Relaxed surfaces of KNbTe2 (Cm)

Miller indices refer to the conventional cell with roughly a = 6.9 Å, b = 11.9 Å, c = 8.8 Å, beta = 105.1°. A slab's termination, or an adsorbate's site, needn't be the most stable one. Unless it was free, the lattice is the bulk crystal's, which may come from another functional.

A (010) slab (6 K, 6 Nb and 12 Te atoms), relaxed in r2SCAN+rVV10:
24
Lattice="6.9362 0 0 2.2959 8.3654 0 0 0 25.8645" pbc="T T F"
K 3.571 4.048 7.342
Te 0.899 1.441 7.696
Te 5.927 6.844 7.795
Nb 8.159 8.231 8.708
K 6.798 4.099 9.707
Nb 4.116 8.327 9.868
Te 4.382 1.698 10.018
Te 2.409 6.189 9.975
Nb 8.371 8.295 11.539
Te 5.808 6.852 11.878
Te 1.273 1.62 11.976
K 3.64 4.256 12.235
K 7.108 4.256 13.629
Te 4.742 1.62 13.888
Te 2.339 6.852 13.987
Nb 4.903 8.295 14.326
Te 0.914 1.698 15.847
Te 5.877 6.189 15.889
Nb 7.584 8.327 15.997
K 3.33 4.099 16.157
Nb 4.691 8.231 17.156
Te 2.459 6.844 18.069
Te 4.367 1.441 18.169
K 7.039 4.048 18.522

A (11-1) slab (6 K, 6 Nb and 12 Te atoms), relaxed in r2SCAN+rVV10 with the first 9 atoms held:
24
Lattice="6.9324 0 0 -2.3214 9.2803 0 0 0 26.0505" pbc="T T F"
Te -0.002 4.885 11.395
Nb 2.562 3.366 11.624
K 1.223 8.173 11.887
Te 4.658 2.085 12.857
Te 3.452 5.749 13.194
K 4.432 8.964 13.886
Nb -0.907 4.587 14.23
Te 1.229 2.845 14.433
Te 0.009 7.087 14.739
Te 0.135 2.711 7.687
K 0.801 5.964 8.038
Te 4.351 0.227 8.908
Nb 2.376 2.095 9.089
Te 3.563 4.485 9.273
Nb 5.279 2.571 10.238
K 4.621 7.393 10.203
Te 0.919 1.15 11.143
Nb 1.756 5.189 15.541
Te 4.366 3.696 16.373
Nb -0.982 5.844 16.846
K 1.163 8.839 17.511
Te 4.489 8.022 17.579
K 0.149 2.099 17.679
Te 1.22 5.214 18.272

A (001) slab (6 K, 6 Nb and 12 Te atoms), relaxed in r2SCAN+rVV10 with the first 9 atoms held:
24
Lattice="6.9324 0 0 3.4624 6.0058 0 0 0 32.1388" pbc="T T F"
Te 2.324 3.989 13.395
Te 5.778 5.985 13.395
Te 5.767 2.017 13.932
K 1.344 1.973 15.993
K 8.014 5.827 15.993
K 4.554 4.117 16.145
Te 6.868 0.111 18.606
Te 3.439 1.861 18.603
Te 7.064 3.956 18.603
K 5.774 2.004 8.13
Te 1.341 1.987 10.257
Te 4.533 4.153 10.271
Te 8.004 5.837 10.257
Nb 6.684 0.43 11.911
Nb 3.965 1.984 11.902
Nb 6.696 3.561 11.902
Nb 5.513 2.456 20.317
Nb 2.829 3.979 20.266
Nb 5.535 5.543 20.266
Te 1.155 1.951 21.716
Te 8.128 5.979 21.716
Te 4.577 4.076 22.358
K 3.363 1.625 24.148
K 7.307 3.903 24.148

A (110) slab (6 K, 6 Nb and 12 Te atoms), relaxed in r2SCAN+rVV10 with the first 10 atoms held:
24
Lattice="6.9324 0 0 1.1486 8.5984 0 0 0 26.4918" pbc="T T F"
Te 3.479 0.668 11.01
K 0.97 2.663 11.529
Nb 3.711 6.948 12.09
Te 5.807 5.176 12.241
Te 1.147 8.272 12.869
K 4.695 2.166 13.623
Te 2.378 4.774 13.945
Te 4.601 7.811 14.81
Nb 7.174 6.256 14.883
K 1.223 1.918 15.322
K 1.082 4.052 7.289
Te 5.542 6.35 7.98
Te 0.278 0.752 8.623
Nb 3.527 7.624 9.281
K 4.715 3.363 9.439
Te 2.026 5.586 10.201
Nb 6.369 7.235 10.537
Te 5.508 4.196 15.952
Nb 2.949 5.887 16.407
Te 1.196 7.956 16.865
Nb 6.961 5.679 17.631
Te 2.027 3.935 18.171
K 4.519 1.418 18.337
Te 4.714 6.718 18.772
